Relaxed point defects in CuY3SiS7 (P63)

Each is one defect in a periodic cell, named by the atoms that it adds and removes. Nearby atoms may have rearranged, and its site needn't be the most stable one. Unless it was free, the lattice is the bulk crystal's, which may come from another functional.

P in place of one S atom (Cu4PS27Si4Y12, charge +1), loosely relaxed in r2SCAN:
48
Lattice="9.887 0 0 4.9435 8.5624 0 0 0 11.4077" pbc="T T T"
Cu 0.002 0.002 0.639
S 7.811 0.792 0.72
S 1.721 1.401 0.742
S 5.308 6.367 0.736
Y 12.532 6.614 0.761
Y 9.351 2.996 0.924
Y 7.796 7.479 0.953
Si 4.885 2.793 1.4
S 6.696 3.518 2.232
S 3.376 4.059 2.234
S 4.622 0.867 2.288
P 9.116 5.388 2.605
S 12.962 7.128 3.474
Cu 14.724 8.527 3.526
S 9.533 2.157 3.632
S 6.913 7.788 3.632
Y 2.396 1.935 3.738
Y 5.352 5.505 3.708
Y 6.961 1.141 3.775
Si 10.343 5.919 4.275
S 8.256 5.041 4.648
S 4.939 2.865 5.012
S 11.575 4.507 5.206
S 10.273 7.763 5.251
Cu 0.052 0.006 6.337
S 1.774 1.422 6.432
S 5.333 6.367 6.411
S 7.878 0.807 6.464
Y 9.447 3.05 6.536
Y 7.848 7.512 6.589
Y 12.493 6.624 6.751
Si 4.97 2.872 7.114
S 6.824 3.612 7.864
S 9.861 5.708 7.877
S 4.684 0.941 7.989
S 3.463 4.093 8.012
Cu 0.03 0.005 9.199
S 9.58 2.202 9.258
S 13.119 7.186 9.342
S 7.04 7.767 9.274
Y 7.039 1.173 9.441
Y 2.43 1.96 9.478
Y 5.506 5.502 9.452
Si 9.829 5.688 10
S 4.941 2.822 10.713
S 8.02 4.961 10.835
S 11.353 4.487 10.896
S 10.159 7.581 10.93

P in place of one S atom (Cu4PS27Si4Y12, atomic moments summing to 0.5 μB), relaxed in r2SCAN:
48
Lattice="9.887 0 0 4.9435 8.5624 0 0 0 11.4077" pbc="T T T"
Cu 0.01 0.012 0.649
S 7.818 0.799 0.742
S 1.745 1.406 0.732
S 5.299 6.377 0.726
Y 12.48 6.606 0.84
Y 9.413 3.034 0.878
Y 7.842 7.474 0.889
Si 4.944 2.851 1.425
P 9.722 5.654 2.159
S 4.647 0.922 2.285
S 6.772 3.568 2.258
S 3.419 4.083 2.273
S 13.055 7.159 3.543
Cu 14.808 8.548 3.496
S 9.539 2.182 3.604
S 6.99 7.759 3.59
Y 6.983 1.11 3.767
Y 2.406 1.959 3.765
Y 5.432 5.504 3.766
Si 9.891 5.719 4.31
S 4.941 2.847 5.029
S 8.045 5 5.138
S 11.42 4.479 5.159
S 10.19 7.66 5.171
Cu 0.007 0.009 6.357
S 1.75 1.39 6.439
S 5.275 6.374 6.446
S 7.823 0.804 6.456
Y 9.407 3.049 6.605
Y 12.418 6.606 6.625
Y 7.843 7.455 6.618
Si 4.95 2.847 7.13
S 9.894 5.716 7.883
S 4.658 0.918 7.996
S 6.776 3.566 7.954
S 3.428 4.073 7.984
Cu 4.952 8.56 9.208
S 9.558 2.192 9.296
S 13.098 7.177 9.284
S 7.02 7.759 9.293
Y 7.005 1.119 9.465
Y 2.422 1.955 9.465
Y 5.445 5.512 9.453
Si 9.887 5.708 9.978
S 4.95 2.852 10.733
S 11.425 4.487 10.81
S 8.06 4.985 10.793
S 10.199 7.634 10.845
